Relaxed structures: Cmcm NiB(010) on C2/m Ga2O3(100)

2 cells of NiB(010) on 1 of Ga2O3(100), with [001] along [010]; the film is strained by +2.7% and −0.1% in the plane and −0.6% along its normal. The learned potential PET-MAD placed the film on the substrate, for up to three pairs of terminations. DFT then relaxed up to 6 Å on each side of the interface, with the rest of the substrate held and the rest of the film rigid, and the same atoms of each slab alone.

The interface (12 B, 16 Ga, 12 Ni and 24 O atoms), relaxed in r2SCAN+rVV10:
64
Lattice="3.0397 0 0 0 5.807 0 0 0 46.08" pbc="T T F"
O 1.518 1.219 6.532
O 1.52 4.522 6.55
Ga 3.038 5.777 6.809
Ga 1.519 2.866 7.409
O 3.039 2.854 8.471
O 0 5.8 8.699
Ga 1.52 5.769 9.714
Ga 3.038 2.958 10.42
O 1.519 1.573 10.624
O 1.518 4.153 10.555
O 0 2.749 12.443
O 0 0.141 12.531
Ga 1.52 1.353 12.611
Ga 0 4.341 13.419
O 1.52 1.485 14.542
O 1.52 4.299 14.458
Ga 0 1.442 15.58
Ga 1.52 4.431 16.388
O 0 5.643 16.468
O 0 3.035 16.556
O 1.52 4.206 18.385
O 1.52 1.599 18.473
Ga 0 2.811 18.553
Ga 1.52 5.799 19.36
O 0 5.756 20.399
O 0 2.943 20.483
Ga 1.52 2.9 21.522
Ga 0 0.081 22.329
O 1.52 1.293 22.409
O 1.52 4.492 22.497
O 0 5.663 24.321
O 0 3.055 24.397
Ga 1.52 4.26 24.48
Ga 0 1.451 25.286
O 1.52 1.429 26.32
O 1.519 4.378 26.409
Ga 3.039 4.359 27.437
Ga 1.519 1.451 28.258
O 3.039 0.159 28.377
O 3.039 2.744 28.36
Ni 3.038 2.974 30.492
Ni 3.038 5.721 30.494
B 1.518 1.447 30.915
B 1.518 4.348 30.974
B 3.038 1.445 31.893
B 3.038 4.348 31.972
Ni 1.518 0.007 32.539
Ni 1.518 2.885 32.54
Ni 3.038 1.446 34.015
Ni 3.038 4.349 34.014
B 1.518 2.896 34.588
B 1.518 5.802 34.588
B 3.038 2.897 35.572
B 3.038 5.801 35.572
Ni 1.516 1.446 36.133
Ni 1.516 4.349 36.133
Ni 3.037 2.898 37.613
Ni 3.037 5.802 37.613
B 1.517 1.448 38.222
B 1.517 4.352 38.222
B 3.037 1.447 39.226
B 3.037 4.35 39.226
Ni 1.517 2.901 39.634
Ni 1.517 5.805 39.634

The strained slab of Cmcm NiB(010) alone (12 B and 12 Ni atoms), relaxed in r2SCAN+rVV10:
24
Lattice="3.0397 0 0 0 5.807 0 0 0 22.4" pbc="T T F"
Ni 3.036 2.897 6.655
Ni 3.036 5.801 6.655
B 1.516 1.445 7.029
B 1.516 4.349 7.029
B 3.036 1.445 8.047
B 3.036 4.349 8.047
Ni 1.516 2.897 8.665
Ni 1.516 5.801 8.665
Ni 3.036 1.445 10.132
Ni 3.036 4.349 10.132
B 1.516 2.897 10.708
B 1.516 5.801 10.708
B 3.036 2.897 11.691
B 3.036 5.8 11.691
Ni 1.514 1.445 12.252
Ni 1.514 4.349 12.252
Ni 3.035 2.898 13.732
Ni 3.035 5.801 13.732
B 1.516 1.448 14.341
B 1.516 4.351 14.341
B 3.035 1.446 15.345
B 3.035 4.35 15.345
Ni 1.515 2.901 15.753
Ni 1.515 5.804 15.753
